Relaxed structures: Fm-3m Au(111) on R-3m KLaO2(10-14)

15 cells of Au(111) on 4 of KLaO2(10-14), with [31-4] along [4-40-1]; the film is strained by +3.2% and −1.9% in the plane and −0.9% along its normal. The learned potential PET-MAD placed the film on the substrate, for up to three pairs of terminations. DFT then relaxed up to 6 Å on each side of the interface, with the rest of the substrate held and the rest of the film rigid, and the same atoms of each slab alone.

The interface (Au75K28La28O56), relaxed in r2SCAN+rVV10:
187
Lattice="7.4066 7.5034 0 -7.4066 7.5034 0 0 0 43.2" pbc="T T F"
K -3.699 4.115 7.304
K 0.004 4.115 7.304
K 3.707 4.115 7.304
K 0.004 11.619 7.304
O -5.557 6.309 7.399
O -1.853 6.309 7.399
O 1.85 6.309 7.399
O 5.553 6.309 7.399
La -0.001 0.26 7.464
La -3.704 7.763 7.464
La -0.001 7.763 7.464
La 3.703 7.763 7.464
O -1.853 1.926 7.649
O 1.851 1.926 7.649
O -1.853 9.43 7.649
O 1.851 9.43 7.649
O 0.002 0.546 9.799
O -3.701 8.05 9.799
O 0.002 8.05 9.799
O 3.705 8.05 9.799
La -1.855 2.17 10.005
La 1.849 2.17 10.005
La -1.855 9.673 10.005
La 1.848 9.673 10.005
K -5.553 5.883 10.066
K -1.85 5.883 10.066
K 1.853 5.883 10.066
K 5.556 5.883 10.066
O -0.001 3.742 10.245
O -3.704 11.245 10.245
O -0.001 11.245 10.245
O 3.702 11.245 10.245
O -1.852 2.35 12.479
O 1.852 2.35 12.479
O -1.852 9.854 12.479
O 1.852 9.853 12.479
K 0 0.193 12.675
La -3.703 3.944 12.675
La 0 3.944 12.675
La 3.703 3.944 12.675
K -3.703 7.696 12.675
K 0 7.696 12.675
K 3.703 7.696 12.675
La 0 11.448 12.675
O -1.852 5.538 12.87
O 1.852 5.538 12.87
O -1.852 13.042 12.87
O 1.852 13.042 12.87
O -3.703 4.178 15.115
O 0 4.178 15.115
O 3.703 4.178 15.115
O 0 11.681 15.115
K -1.852 2.02 15.31
K 1.852 2.02 15.31
La -5.555 5.772 15.31
La -1.852 5.772 15.31
La 1.852 5.772 15.31
La 5.555 5.772 15.31
K -1.852 9.524 15.31
K 1.852 9.524 15.31
O -3.703 7.366 15.506
O 0 7.366 15.506
O 3.703 7.366 15.506
O 0 14.87 15.506
O -5.555 6.005 17.75
O -1.852 6.005 17.75
O 1.852 6.005 17.75
O 5.555 6.005 17.75
La 0 0.096 17.946
K -3.703 3.848 17.946
K 0 3.848 17.946
K 3.703 3.848 17.946
La -3.703 7.6 17.946
La 0 7.6 17.946
La 3.703 7.6 17.946
K 0 11.351 17.946
O -5.555 9.194 18.141
O -1.852 9.194 18.141
O 1.852 9.194 18.141
O 5.555 9.194 18.141
O 0.001 0.311 20.384
O -3.702 7.788 20.393
O -0.001 7.789 20.394
O 3.702 7.815 20.384
La -1.852 1.876 20.628
K -5.556 5.635 20.584
K 1.855 5.635 20.582
K 5.556 5.637 20.561
K -1.851 5.654 20.616
La -5.549 9.381 20.606
La -1.852 9.386 20.608
La 1.845 9.381 20.608
O -3.706 10.993 20.84
O 0.004 10.992 20.841
O -0.023 3.517 20.904
O 3.726 11.021 20.908
O -1.851 2.097 22.995
O 1.859 2.09 22.966
O -1.853 9.603 22.956
O 1.843 9.592 22.969
O 1.838 5.184 23.215
La -3.689 11.228 23.218
La -0.016 11.226 23.22
O -1.852 12.727 23.205
O 1.862 12.685 23.222
La 0.061 3.65 23.267
K -3.739 7.444 23.323
K 0.036 7.441 23.323
K 3.712 7.37 23.268
La 3.642 11.152 23.271
K -0.01 14.873 23.267
O -1.851 5.179 23.798
Au -1.831 5.006 25.999
Au -1.83 1.857 26.206
Au 3.102 4.881 26.342
Au 5.582 6.346 26.253
Au -1.828 7.948 26.335
Au -4.303 9.395 26.31
Au 0.644 9.387 26.308
Au -1.823 10.88 26.3
Au 0.665 12.389 26.339
Au 0.658 3.352 26.419
Au -4.337 6.417 26.375
Au 0.692 6.396 26.367
Au -6.777 7.897 26.393
Au 3.121 7.889 26.399
Au 3.102 10.84 26.428
Au -1.091 3.407 28.617
Au -1.069 6.327 28.629
Au 1.421 1.874 28.746
Au -3.491 4.889 28.657
Au 1.419 4.876 28.73
Au -5.986 6.371 28.73
Au 3.909 6.36 28.701
Au -3.502 7.886 28.706
Au 1.413 7.878 28.725
Au 6.343 7.886 28.682
Au -1.034 9.378 28.714
Au 3.92 9.374 28.723
Au -3.504 10.873 28.699
Au 1.422 10.878 28.729
Au -1.045 12.382 28.685
Au -0.237 1.871 31.029
Au -2.706 3.371 31.029
Au 2.232 3.371 31.029
Au -0.237 4.872 31.029
Au 4.7 4.872 31.029
Au -2.706 6.373 31.029
Au 2.232 6.373 31.029
Au -5.175 7.873 31.029
Au -0.237 7.873 31.029
Au 4.7 7.873 31.029
Au -2.706 9.374 31.029
Au 2.231 9.374 31.029
Au -0.237 10.875 31.029
Au 2.232 12.375 31.029
Au -0.237 13.876 31.029
Au 0.571 3.369 33.377
Au -1.898 4.87 33.377
Au 3.039 4.87 33.377
Au -4.367 6.37 33.377
Au 0.571 6.37 33.377
Au 5.508 6.37 33.377
Au -6.836 7.871 33.377
Au -1.898 7.871 33.377
Au 3.039 7.871 33.377
Au -4.367 9.372 33.377
Au 0.571 9.372 33.377
Au 5.508 9.372 33.377
Au -1.898 10.872 33.377
Au 3.039 10.872 33.377
Au 0.571 12.373 33.377
Au 1.381 1.872 35.778
Au -1.088 3.372 35.778
Au -3.557 4.873 35.778
Au 1.381 4.873 35.778
Au -6.026 6.374 35.778
Au -1.088 6.374 35.778
Au 3.849 6.374 35.778
Au -3.557 7.874 35.778
Au 1.381 7.874 35.778
Au 6.318 7.874 35.778
Au -1.088 9.375 35.778
Au 3.849 9.375 35.778
Au -3.557 10.876 35.778
Au 1.381 10.876 35.778
Au -1.088 12.376 35.778

The strained slab of Fm-3m Au(111) alone (Au75), relaxed in r2SCAN+rVV10:
75
Lattice="7.4066 7.5034 0 -7.4066 7.5034 0 0 0 23.04" pbc="T T F"
Au 0.609 3.355 6.825
Au -1.858 4.861 6.825
Au 3.079 4.854 6.825
Au -4.328 6.361 6.826
Au 0.612 6.357 6.825
Au 5.55 6.353 6.825
Au -6.797 7.859 6.827
Au -1.855 7.859 6.826
Au 3.082 7.854 6.826
Au -4.326 9.36 6.826
Au 0.616 9.361 6.827
Au 5.547 9.359 6.826
Au -1.855 10.859 6.826
Au 3.081 10.864 6.826
Au 0.612 12.36 6.822
Au 1.392 1.859 9.197
Au -1.079 3.359 9.197
Au -3.547 4.862 9.197
Au 1.391 4.859 9.197
Au -6.016 6.362 9.196
Au -1.077 6.36 9.197
Au 3.86 6.36 9.197
Au -3.545 7.863 9.197
Au 1.391 7.861 9.197
Au 6.327 7.862 9.197
Au -1.076 9.364 9.197
Au 3.857 9.363 9.196
Au -3.544 10.864 9.197
Au 1.391 10.866 9.197
Au -1.075 12.366 9.197
Au -0.281 1.864 11.523
Au -2.75 3.364 11.523
Au 2.188 3.364 11.523
Au -0.281 4.865 11.523
Au 4.657 4.865 11.523
Au -2.75 6.366 11.523
Au 2.188 6.366 11.523
Au -5.218 7.867 11.523
Au -0.281 7.866 11.523
Au 4.657 7.866 11.523
Au -2.75 9.367 11.523
Au 2.188 9.367 11.523
Au -0.281 10.868 11.523
Au 2.188 12.368 11.523
Au -0.281 13.869 11.523
Au 0.527 3.362 13.87
Au -1.942 4.863 13.87
Au 2.996 4.863 13.87
Au -4.41 6.363 13.87
Au 0.527 6.363 13.87
Au 5.465 6.363 13.87
Au -6.879 7.864 13.87
Au -1.942 7.864 13.87
Au 2.996 7.864 13.87
Au -4.41 9.365 13.87
Au 0.527 9.365 13.87
Au 5.465 9.365 13.87
Au -1.942 10.865 13.87
Au 2.996 10.865 13.87
Au 0.527 12.366 13.87
Au 1.337 1.865 16.271
Au -1.132 3.365 16.271
Au -3.6 4.866 16.271
Au 1.337 4.866 16.271
Au -6.069 6.367 16.271
Au -1.132 6.367 16.271
Au 3.806 6.367 16.271
Au -3.601 7.867 16.271
Au 1.337 7.867 16.271
Au 6.275 7.867 16.271
Au -1.132 9.368 16.271
Au 3.806 9.368 16.271
Au -3.601 10.869 16.271
Au 1.337 10.869 16.271
Au -1.132 12.369 16.271
